Relaxed structures from a DFT study of S substituting for Si at the (011) twin boundary in C54 TiSi2

They can include metastable forms and reference structures, such as a clean host or a free molecule. Learned potentials proposed many of the starting structures, and made any amorphous part.

A periodic cell (SSi127Ti64), relaxed in r2SCAN with the first 40 atoms held:
192
Lattice="9.5577 5.9227 0 -9.5577 5.9227 0 0 0 23.9105" pbc="T T T"
Ti -0.637 1.711 0
Ti -4.143 4.672 0
Ti 0.637 4.673 0
Ti 5.416 4.672 0
Ti -5.416 7.634 0
Ti -0.637 7.634 0
Ti 4.142 7.634 0
Ti 0.637 10.595 0
Si -3 2.649 1.154
Si 1.779 2.649 1.154
Si -6.558 5.611 1.154
Si -1.779 5.611 1.154
Si 3 5.611 1.154
Si 7.779 5.611 1.154
Si -3 8.572 1.154
Si 1.779 8.572 1.154
Si 0.604 0.649 1.992
Si -5.383 3.61 1.992
Si -0.604 3.61 1.992
Si 4.175 3.611 1.992
Si -4.175 6.572 1.992
Si 0.604 6.572 1.992
Si 5.383 6.572 1.992
Si -0.604 9.533 1.992
Si 0.604 0.649 21.918
Si -5.383 3.61 21.918
Si -0.604 3.61 21.918
Si 4.175 3.611 21.918
Si -4.175 6.572 21.918
Si 0.604 6.572 21.918
Si 5.383 6.572 21.918
Si -0.604 9.533 21.918
Si -3 2.649 22.756
Si 1.779 2.649 22.756
Si -6.558 5.611 22.756
Si -1.779 5.611 22.756
Si 3 5.611 22.756
Si 7.779 5.611 22.756
Si -3 8.572 22.756
Si 1.779 8.572 22.756
Ti -1.778 1.573 3.027
Ti -3 4.533 3.028
Ti 1.777 4.534 3.027
Ti 6.557 4.535 3.031
Ti -6.558 7.498 3.028
Ti -1.78 7.497 3.029
Ti 3 7.497 3.027
Ti 1.778 10.459 3.026
Si 0.586 2.502 3.98
Si -5.371 5.468 3.979
Si -0.591 5.462 3.974
Si 4.187 5.469 3.978
Si -4.191 8.426 3.977
Si 0.584 8.437 3.979
Si 5.369 8.428 3.978
Si -0.588 11.388 3.978
Si -1.785 3.515 5.026
Si 2.988 3.517 5.023
Si -7.77 6.48 5.021
Si -2.991 6.477 5.025
Si 1.775 6.484 5.007
Si 6.57 6.481 5.024
Si -1.785 9.448 5.027
Si 2.989 9.444 5.021
Ti -0.596 1.469 5.986
Ti -4.183 4.427 5.97
Ti 0.593 4.438 5.977
Ti 5.378 4.444 5.968
Ti -5.376 7.404 5.984
Ti -0.598 7.4 5.972
Ti 4.187 7.406 5.977
Ti 0.591 10.364 5.986
Si -2.989 2.386 6.932
Si 1.781 2.382 6.936
Si -6.572 5.357 6.928
Si -1.782 5.355 6.926
Si 2.963 5.402 6.912
Si -2.991 8.3 6.9
Si 1.788 8.326 6.926
Si 7.755 5.344 6.955
Si 4.101 3.481 7.883
Si -4.185 6.306 7.908
Si 0.593 0.441 7.97
Si -5.369 3.413 7.978
Si -0.595 3.407 7.971
Si 0.588 6.384 7.962
Si 5.371 6.361 7.988
Si -0.596 9.319 7.98
Ti -1.781 1.383 8.937
Ti -2.999 4.336 8.92
Ti 1.771 4.35 8.909
Ti 2.997 7.305 8.926
Ti 1.78 10.265 8.927
Ti 6.518 4.266 8.97
Ti -6.491 7.341 8.962
Ti -1.823 7.328 8.962
Si -5.377 5.227 9.949
Si -0.565 5.265 9.927
Si 0.596 2.31 9.955
Si 4.152 5.269 9.959
S -4.138 8.175 10.029
Si 0.622 8.218 9.961
Si 5.386 8.219 9.965
Si -0.569 11.23 9.957
Si -1.781 3.277 10.808
Si 2.892 3.32 10.845
Si -2.839 6.075 10.839
Si -7.761 6.246 10.794
Si 1.788 6.229 10.809
Si 6.553 6.208 10.797
Si 2.995 9.186 10.807
Si -1.637 9.255 10.831
Ti 5.413 4.161 11.92
Ti -5.392 7.206 11.916
Ti -0.637 1.245 11.955
Ti -4.147 4.198 11.962
Ti 0.626 4.211 11.965
Ti -0.635 7.16 11.959
Ti 4.143 7.165 11.957
Ti 0.648 10.144 11.953
Si -1.78 3.265 13.116
Si 2.995 3.264 13.124
Si -7.777 6.241 13.106
Si -3.013 6.231 13.122
Si 1.777 6.227 13.116
Si 6.552 6.219 13.102
Si -1.774 9.188 13.122
Si 3.005 9.191 13.113
Si -5.392 5.276 13.94
Si 4.184 5.261 13.939
Si 0.599 2.309 13.954
Si -0.607 5.266 13.962
Si -4.178 8.226 13.959
Si 0.606 8.232 13.952
Si 5.383 8.22 13.952
Si -0.602 11.193 13.951
Ti -1.782 1.38 14.98
Ti -3.004 4.342 14.984
Ti 1.778 4.344 14.989
Ti 6.557 4.342 14.985
Ti -6.557 7.308 14.983
Ti -1.78 7.306 14.985
Ti 3.002 7.304 14.98
Ti 1.779 10.269 14.982
Si 0.59 0.45 15.937
Si -5.371 3.411 15.934
Si -0.592 3.408 15.939
Si 4.188 3.414 15.937
Si -4.192 6.373 15.934
Si 0.59 6.373 15.938
Si 5.368 6.371 15.935
Si -0.589 9.333 15.938
Si -2.991 2.397 16.979
Si 1.787 2.399 16.98
Si -6.568 5.358 16.98
Si -1.789 5.358 16.98
Si 2.991 5.359 16.982
Si 7.77 5.359 16.979
Si -2.991 8.32 16.98
Si 1.788 8.322 16.978
Ti -0.596 1.475 17.935
Ti -4.184 4.442 17.93
Ti 0.596 4.443 17.931
Ti 5.375 4.442 17.931
Ti -5.375 7.399 17.934
Ti -0.596 7.398 17.935
Ti 4.183 7.399 17.934
Ti 0.597 10.365 17.932
Si -1.787 3.518 18.889
Si 2.992 3.519 18.889
Si -7.77 6.481 18.888
Si -2.991 6.481 18.887
Si 1.788 6.483 18.887
Si 6.567 6.481 18.887
Si -1.787 9.441 18.889
Si 2.992 9.441 18.888
Si 0.59 2.507 19.931
Si -5.367 5.467 19.931
Si -0.589 5.467 19.931
Si 4.19 5.468 19.931
Si -4.189 8.43 19.931
Si 0.59 8.43 19.931
Si 5.369 8.43 19.931
Si -0.589 11.39 19.931
Ti -1.778 1.575 20.882
Ti -3 4.534 20.884
Ti 1.779 4.534 20.884
Ti 6.558 4.533 20.885
Ti -6.557 7.497 20.882
Ti -1.778 7.497 20.882
Ti 3.001 7.497 20.882
Ti 1.779 10.456 20.884

A periodic cell (SSi127Ti64), relaxed in r2SCAN with the first 40 atoms held:
192
Lattice="9.5577 5.9227 0 -9.5577 5.9227 0 0 0 23.9105" pbc="T T T"
Ti -0.637 1.711 0
Ti -4.143 4.672 0
Ti 0.637 4.673 0
Ti 5.416 4.672 0
Ti -5.416 7.634 0
Ti -0.637 7.634 0
Ti 4.142 7.634 0
Ti 0.637 10.595 0
Si -3 2.649 1.154
Si 1.779 2.649 1.154
Si -6.558 5.611 1.154
Si -1.779 5.611 1.154
Si 3 5.611 1.154
Si 7.779 5.611 1.154
Si -3 8.572 1.154
Si 1.779 8.572 1.154
Si 0.604 0.649 1.992
Si -5.383 3.61 1.992
Si -0.604 3.61 1.992
Si 4.175 3.611 1.992
Si -4.175 6.572 1.992
Si 0.604 6.572 1.992
Si 5.383 6.572 1.992
Si -0.604 9.533 1.992
Si 0.604 0.649 21.918
Si -5.383 3.61 21.918
Si -0.604 3.61 21.918
Si 4.175 3.611 21.918
Si -4.175 6.572 21.918
Si 0.604 6.572 21.918
Si 5.383 6.572 21.918
Si -0.604 9.533 21.918
Si -3 2.649 22.756
Si 1.779 2.649 22.756
Si -6.558 5.611 22.756
Si -1.779 5.611 22.756
Si 3 5.611 22.756
Si 7.779 5.611 22.756
Si -3 8.572 22.756
Si 1.779 8.572 22.756
Ti -1.778 1.575 3.03
Ti -2.999 4.535 3.03
Ti 1.78 4.536 3.028
Ti 6.558 4.534 3.03
Ti -6.556 7.497 3.028
Ti -1.777 7.497 3.029
Ti 3.001 7.496 3.028
Ti 1.779 10.457 3.028
Si 0.589 2.508 3.98
Si -5.367 5.466 3.98
Si -0.588 5.467 3.979
Si 4.193 5.468 3.982
Si -4.188 8.427 3.979
Si 0.59 8.429 3.981
Si 5.368 8.427 3.982
Si -0.59 11.386 3.978
Si -1.788 3.522 5.027
Si 2.997 3.52 5.016
Si -7.77 6.481 5.019
Si -2.987 6.484 5.027
Si 1.789 6.479 5.02
Si 6.566 6.477 5.027
Si -1.789 9.442 5.029
Si 2.993 9.438 5.023
Ti -0.6 1.478 5.974
Ti -4.182 4.439 5.981
Ti 0.597 4.442 5.981
Ti 5.381 4.432 5.979
Ti -5.37 7.401 5.979
Ti -0.595 7.4 5.98
Ti 4.188 7.394 5.984
Ti 0.594 10.362 5.981
Si -2.994 2.391 6.932
Si 1.798 2.409 6.922
Si -6.566 5.36 6.926
Si -1.786 5.363 6.936
Si 2.99 5.36 6.933
Si 7.762 5.35 6.944
Si -2.979 8.319 6.949
Si 1.788 8.318 6.93
Si 0.614 0.463 7.939
Si -5.376 3.407 7.969
Si -0.59 3.408 7.974
Si 4.187 3.418 7.967
Si 5.379 6.343 7.988
Si -4.182 6.365 7.972
Si 0.582 6.369 7.974
Si -0.578 9.347 7.983
Ti -1.781 1.386 8.926
Ti -3.001 4.334 8.921
Ti 1.779 4.339 8.925
Ti -6.555 7.306 8.919
Ti 3.004 7.296 8.927
Ti 1.779 10.276 8.93
Ti 6.595 4.307 9.01
Ti -1.779 7.353 8.991
Si -4.255 8.178 9.924
Si 0.693 8.183 9.933
Si -0.509 11.275 9.891
Si 0.604 2.3 9.963
Si -5.384 5.263 9.957
Si -0.611 5.274 9.957
Si 4.181 5.258 9.971
Si 5.363 8.243 9.955
Si -1.783 3.269 10.8
Si 2.99 3.262 10.805
Si -7.749 6.236 10.815
Si -3.027 6.19 10.798
Si 1.812 6.197 10.804
Si 6.525 6.295 10.817
Si 3.003 9.195 10.802
S -1.8 9.241 10.996
Ti 0.628 4.202 11.948
Ti 5.447 4.19 11.93
Ti -0.656 7.206 11.918
Ti 0.587 10.117 11.925
Ti -0.64 1.241 11.95
Ti -4.154 4.202 11.961
Ti -5.425 7.159 11.966
Ti 4.144 7.171 11.957
Si -1.785 3.269 13.106
Si 2.999 3.269 13.106
Si -7.79 6.225 13.11
Si -3.009 6.223 13.104
Si 1.784 6.217 13.101
Si 6.552 6.235 13.112
Si 2.994 9.196 13.106
Si -1.686 9.207 13.236
Si 0.597 2.31 13.945
Si -0.611 5.272 13.932
Si 4.183 5.264 13.94
Si -4.173 8.229 13.948
Si 0.624 8.208 13.941
Si -0.589 11.238 13.949
Si -5.391 5.266 13.953
Si 5.373 8.232 13.955
Ti -1.786 1.392 14.985
Ti -3.005 4.345 14.982
Ti 1.775 4.346 14.978
Ti 6.545 4.35 14.986
Ti -6.563 7.309 14.977
Ti -1.787 7.291 14.987
Ti 2.994 7.305 14.973
Ti 1.77 10.264 14.982
Si 0.589 0.454 15.941
Si -5.376 3.41 15.936
Si -0.594 3.415 15.934
Si 4.183 3.415 15.932
Si -4.197 6.372 15.934
Si 0.584 6.371 15.933
Si 5.361 6.378 15.935
Si -0.6 9.33 15.926
Si -2.996 2.401 16.982
Si 1.785 2.402 16.977
Si -6.572 5.36 16.976
Si -1.794 5.356 16.982
Si 2.987 5.36 16.976
Si 7.764 5.359 16.979
Si -2.998 8.321 16.981
Si 1.787 8.319 16.978
Ti -0.6 1.477 17.934
Ti -4.188 4.443 17.93
Ti 0.592 4.444 17.928
Ti 5.371 4.444 17.928
Ti -5.379 7.399 17.933
Ti -0.6 7.4 17.928
Ti 4.179 7.399 17.936
Ti 0.591 10.365 17.923
Si -1.79 3.519 18.89
Si 2.989 3.52 18.886
Si -7.773 6.481 18.885
Si -2.994 6.482 18.887
Si 1.785 6.482 18.886
Si 6.563 6.483 18.887
Si -1.79 9.444 18.885
Si 2.988 9.443 18.887
Si 0.588 2.507 19.929
Si -5.37 5.468 19.931
Si -0.591 5.468 19.93
Si 4.188 5.468 19.931
Si -4.192 8.431 19.93
Si 0.586 8.43 19.928
Si 5.366 8.431 19.93
Si -0.589 11.389 19.93
Ti -1.779 1.575 20.881
Ti -3.001 4.534 20.885
Ti 1.778 4.534 20.883
Ti 6.557 4.534 20.884
Ti -6.559 7.498 20.88
Ti -1.78 7.498 20.881
Ti 2.999 7.498 20.88
Ti 1.778 10.456 20.884

A slab (SSi127Ti64), relaxed in r2SCAN with the first 40 atoms held:
192
Lattice="9.5577 5.9227 0 -9.5577 5.9227 0 0 0 36.36" pbc="T T F"
Si 0.636 0.672 14.702
Si -5.349 3.63 14.705
Si -0.57 3.63 14.705
Si 4.209 3.63 14.705
Si -4.143 6.595 14.702
Si 0.636 6.595 14.702
Si 5.415 6.595 14.702
Si -0.57 9.553 14.705
Si -2.964 2.669 15.547
Si 1.815 2.669 15.547
Si -6.527 5.633 15.548
Si -1.748 5.633 15.548
Si 3.031 5.633 15.548
Si 7.81 5.633 15.548
Si -2.964 8.592 15.547
Si 1.815 8.592 15.547
Ti -0.604 1.732 16.701
Ti -4.108 4.691 16.7
Ti 0.671 4.692 16.7
Ti 5.45 4.691 16.7
Ti -5.383 7.656 16.701
Ti -0.604 7.655 16.701
Ti 4.175 7.655 16.701
Ti 0.671 10.614 16.7
Si -2.963 2.673 17.856
Si 1.816 2.673 17.856
Si -6.526 5.635 17.856
Si -1.747 5.635 17.856
Si 3.032 5.635 17.856
Si 7.811 5.635 17.856
Si -2.963 8.596 17.856
Si 1.816 8.596 17.856
Si 0.637 0.671 18.694
Si -5.348 3.632 18.695
Si -0.569 3.632 18.695
Si 4.21 3.632 18.695
Si -4.142 6.594 18.694
Si 0.637 6.594 18.694
Si 5.416 6.594 18.694
Si -0.569 9.555 18.695
S -6.467 5.408 6.068
Si -0.372 3.149 6.472
Si 4.432 3.141 6.497
Si -5.299 3.509 6.476
Si -0.162 8.931 6.547
Si -0.68 5.399 6.868
Si 4.089 5.395 6.862
Si -0.673 11.203 6.924
Ti -2.926 4.268 7.717
Ti 1.812 4.279 7.712
Ti 1.808 10.246 7.739
Ti -1.747 1.385 7.819
Ti 6.57 4.298 7.768
Ti -6.389 7.161 7.776
Ti -1.82 7.337 7.808
Ti 3.023 7.429 7.761
Si 0.665 0.419 8.742
Si 0.672 6.356 8.702
Si 5.437 6.352 8.715
Si -0.55 3.396 8.813
Si 4.213 3.38 8.831
Si -5.298 3.46 8.833
Si -4.075 6.327 8.79
Si -0.6 9.308 8.835
Si -2.972 2.447 9.704
Si 1.842 2.419 9.665
Si -1.731 5.364 9.72
Si 3.05 5.374 9.68
Si 7.82 5.359 9.735
Si -2.986 8.353 9.747
Si 1.81 8.367 9.734
Si -6.527 5.341 9.787
Ti -0.559 1.482 10.694
Ti 0.655 4.47 10.703
Ti 5.419 4.478 10.725
Ti -5.344 7.399 10.728
Ti -0.556 7.397 10.711
Ti 4.212 7.43 10.678
Ti 0.631 10.39 10.743
Ti -4.119 4.466 10.761
Si -1.75 3.527 11.681
Si 3.017 3.532 11.668
Si -7.736 6.507 11.674
Si -2.938 6.504 11.68
Si 1.836 6.505 11.663
Si 6.605 6.504 11.676
Si -1.754 9.444 11.694
Si 3.017 9.455 11.691
Si 0.619 2.525 12.712
Si -5.338 5.484 12.731
Si -0.549 5.474 12.717
Si 4.223 5.483 12.718
Si -4.153 8.445 12.722
Si 0.626 8.436 12.722
Si 5.4 8.437 12.717
Si -0.565 11.404 12.726
Ti -1.752 1.596 13.671
Ti -2.964 4.553 13.671
Ti 1.816 4.554 13.67
Ti 6.591 4.551 13.676
Ti -6.53 7.521 13.664
Ti -1.742 7.513 13.677
Ti 3.03 7.51 13.676
Ti 1.811 10.476 13.676
Ti -1.744 1.595 19.729
Ti -2.966 4.557 19.727
Ti 1.813 4.556 19.727
Ti 6.591 4.556 19.727
Ti -6.523 7.518 19.729
Ti -1.744 7.517 19.729
Ti 3.034 7.518 19.73
Ti 1.812 10.479 19.727
Si 0.624 2.529 20.683
Si -5.334 5.488 20.682
Si -0.555 5.487 20.681
Si 4.223 5.488 20.681
Si -4.155 8.451 20.683
Si 0.623 8.451 20.683
Si 5.403 8.452 20.683
Si -0.555 11.41 20.682
Si -1.756 3.54 21.724
Si 3.023 3.54 21.724
Si -7.736 6.497 21.722
Si -2.958 6.497 21.721
Si 1.821 6.497 21.721
Si 6.6 6.497 21.721
Si -1.756 9.463 21.724
Si 3.023 9.463 21.725
Ti -0.562 1.498 22.678
Ti -4.153 4.46 22.681
Ti 0.626 4.46 22.681
Ti 5.405 4.46 22.681
Ti -5.341 7.42 22.678
Ti -0.562 7.42 22.679
Ti 4.217 7.42 22.678
Ti 0.626 10.383 22.681
Si -2.954 2.422 23.634
Si 1.825 2.422 23.634
Si -6.539 5.382 23.639
Si -1.76 5.382 23.639
Si 3.019 5.382 23.639
Si 7.798 5.382 23.639
Si -2.954 8.345 23.635
Si 1.825 8.345 23.634
Si 0.633 0.456 24.668
Si -5.336 3.437 24.684
Si -0.557 3.437 24.684
Si 4.222 3.437 24.684
Si -4.145 6.379 24.668
Si 0.633 6.379 24.668
Si 5.412 6.379 24.667
Si -0.557 9.36 24.684
Ti -1.743 1.409 25.631
Ti -6.522 7.332 25.631
Ti -1.743 7.332 25.631
Ti 3.036 7.332 25.631
Ti -2.955 4.339 25.655
Ti 1.824 4.339 25.654
Ti 6.602 4.339 25.654
Ti 1.823 10.262 25.654
Si 0.665 2.294 26.633
Si -5.355 5.305 26.633
Si -0.576 5.304 26.633
Si 4.202 5.304 26.633
Si -4.114 8.217 26.633
Si 0.665 8.217 26.634
Si 5.443 8.217 26.633
Si -0.576 11.227 26.633
Si -7.723 6.259 27.54
Si -2.944 6.259 27.54
Si 1.834 6.258 27.54
Si 6.613 6.259 27.54
Si -1.722 3.275 27.624
Si 3.057 3.275 27.624
Si -1.721 9.198 27.624
Si 3.057 9.198 27.624
Ti -0.564 1.225 28.611
Ti -4.158 4.274 28.558
Ti 0.621 4.274 28.557
Ti 5.399 4.274 28.557
Ti -5.343 7.148 28.611
Ti -0.564 7.148 28.611
Ti 4.215 7.148 28.611
Ti 0.62 10.197 28.558
Si -3.042 2.277 29.452
Si 1.737 2.277 29.452
Si -3.042 8.2 29.452
Si 1.737 8.2 29.452
Si -7.383 5.938 29.86
Si -2.606 5.939 29.86
Si 2.173 5.939 29.86
Si 6.953 5.938 29.86

A slab (SSi127Ti64), relaxed in r2SCAN with the first 40 atoms held:
192
Lattice="9.5577 5.9227 0 -9.5577 5.9227 0 0 0 36.36" pbc="T T F"
Si 0.636 0.672 14.702
Si -5.349 3.63 14.705
Si -0.57 3.63 14.705
Si 4.209 3.63 14.705
Si -4.143 6.595 14.702
Si 0.636 6.595 14.702
Si 5.415 6.595 14.702
Si -0.57 9.553 14.705
Si -2.964 2.669 15.547
Si 1.815 2.669 15.547
Si -6.527 5.633 15.548
Si -1.748 5.633 15.548
Si 3.031 5.633 15.548
Si 7.81 5.633 15.548
Si -2.964 8.592 15.547
Si 1.815 8.592 15.547
Ti -0.604 1.732 16.701
Ti -4.108 4.691 16.7
Ti 0.671 4.692 16.7
Ti 5.45 4.691 16.7
Ti -5.383 7.656 16.701
Ti -0.604 7.655 16.701
Ti 4.175 7.655 16.701
Ti 0.671 10.614 16.7
Si -2.963 2.673 17.856
Si 1.816 2.673 17.856
Si -6.526 5.635 17.856
Si -1.747 5.635 17.856
Si 3.032 5.635 17.856
Si 7.811 5.635 17.856
Si -2.963 8.596 17.856
Si 1.816 8.596 17.856
Si 0.637 0.671 18.694
Si -5.348 3.632 18.695
Si -0.569 3.632 18.695
Si 4.21 3.632 18.695
Si -4.142 6.594 18.694
Si 0.637 6.594 18.694
Si 5.416 6.594 18.694
Si -0.569 9.555 18.695
Si -0.216 3.079 6.498
Si 4.566 3.077 6.499
Si -0.215 9.001 6.498
Si 4.568 8.999 6.499
Si -5.43 5.338 6.907
Si -0.651 5.341 6.906
Si 4.128 5.339 6.906
Si -0.651 11.263 6.906
Ti -2.95 4.286 7.747
Ti 1.828 4.286 7.747
Ti 6.607 4.286 7.747
Ti 1.828 10.209 7.747
Ti -1.768 1.413 7.801
Ti -6.546 7.335 7.801
Ti -1.768 7.336 7.801
Ti 3.011 7.336 7.801
Si -8.89 6.335 8.734
Si -4.111 6.335 8.734
Si 0.668 6.335 8.734
Si 5.447 6.335 8.734
Si -5.333 3.397 8.818
Si -0.554 3.397 8.818
Si 4.225 3.397 8.818
Si -0.554 9.319 8.818
Si -2.967 2.441 9.727
Si 1.812 2.441 9.727
Si -6.502 5.354 9.726
Si -1.723 5.354 9.726
Si 3.056 5.354 9.726
Si 7.835 5.354 9.726
Si -2.967 8.364 9.727
Si 1.812 8.363 9.727
Ti -0.564 1.477 10.704
Ti -4.131 4.471 10.728
Ti 0.648 4.471 10.728
Ti 5.426 4.471 10.728
Ti -5.343 7.4 10.703
Ti -0.564 7.4 10.703
Ti 4.215 7.4 10.704
Ti 0.648 10.393 10.728
Si -1.753 3.527 11.686
Si 3.026 3.527 11.686
Si -7.726 6.507 11.668
Si -2.947 6.507 11.669
Si 1.831 6.507 11.669
Si 6.61 6.507 11.669
Si -1.753 9.45 11.686
Si 3.026 9.45 11.686
Si 0.622 2.518 12.719
Si -5.333 5.48 12.723
Si -0.554 5.48 12.723
Si 4.225 5.48 12.723
Si -4.157 8.44 12.719
Si 0.622 8.44 12.719
Si 5.401 8.44 12.719
Si -0.554 11.403 12.723
Ti -1.749 1.593 13.671
Ti -2.965 4.553 13.672
Ti 1.814 4.554 13.672
Ti 6.593 4.554 13.672
Ti -6.528 7.516 13.67
Ti -1.749 7.516 13.67
Ti 3.03 7.516 13.671
Ti 1.814 10.476 13.672
Ti -1.745 1.595 19.729
Ti -2.966 4.556 19.728
Ti 1.812 4.556 19.727
Ti 6.592 4.556 19.726
Ti -6.523 7.518 19.731
Ti -1.744 7.517 19.728
Ti 3.034 7.518 19.729
Ti 1.812 10.478 19.727
Si 0.624 2.53 20.682
Si -5.334 5.486 20.68
Si -0.555 5.488 20.68
Si 4.224 5.488 20.681
Si 0.622 8.448 20.683
Si -4.154 8.451 20.682
Si 5.401 8.452 20.683
Si -0.556 11.412 20.683
Si -1.757 3.544 21.725
Si 3.023 3.543 21.724
Si -7.738 6.496 21.722
Si -2.958 6.493 21.72
Si 1.824 6.498 21.723
Si 6.598 6.502 21.723
Si -1.757 9.461 21.723
Si 3.022 9.462 21.727
Ti -0.565 1.499 22.674
Ti -4.154 4.457 22.681
Ti 0.625 4.464 22.682
Ti 5.404 4.465 22.682
Ti -5.345 7.418 22.672
Ti -0.563 7.417 22.683
Ti 4.216 7.42 22.681
Ti 0.628 10.38 22.68
Si -2.953 2.423 23.634
Si 1.82 2.426 23.633
Si -6.536 5.379 23.637
Si -1.762 5.381 23.643
Si 3.021 5.382 23.643
Si 7.799 5.382 23.629
Si -2.96 8.345 23.631
Si 1.824 8.337 23.638
Si 0.632 0.457 24.661
Si -5.332 3.436 24.691
Si -0.558 3.428 24.676
Si 4.226 3.429 24.682
Si -4.148 6.38 24.657
Si 0.632 6.375 24.681
Si 5.413 6.385 24.677
Si -0.556 9.355 24.682
Ti -1.75 1.414 25.628
Ti 6.602 4.336 25.634
Ti -6.536 7.33 25.623
Ti -1.744 7.314 25.616
Ti 3.045 7.327 25.636
Ti 1.826 10.271 25.649
Ti 1.833 4.34 25.666
Ti -2.95 4.367 25.676
Si 0.635 2.302 26.597
Si -5.346 5.316 26.626
Si -4.119 8.199 26.582
Si 0.669 8.227 26.62
Si -0.595 11.223 26.618
Si -0.592 5.327 26.706
Si 4.223 5.289 26.657
Si 5.443 8.233 26.654
Si 6.603 6.243 27.522
Si 1.851 6.257 27.538
Si 3.065 3.272 27.634
Si -7.74 6.271 27.557
Si -1.726 9.183 27.579
Si 3.076 9.21 27.614
Si -1.732 3.311 27.653
Si -2.912 6.339 27.657
Ti 0.681 4.21 28.54
Ti 5.48 4.156 28.538
Ti 0.609 10.205 28.538
Ti -0.596 1.286 28.589
Ti -4.183 4.339 28.609
Ti -5.315 7.182 28.611
Ti 4.221 7.159 28.627
Ti -0.465 7.198 28.66
Si 1.802 2.202 29.507
Si -3.064 2.331 29.505
Si -2.731 8.077 29.484
Si 1.791 8.281 29.474
Si 6.835 5.998 29.848
Si -7.382 5.82 29.864
Si 2.022 6.027 29.878
S -5.269 5.547 30.437
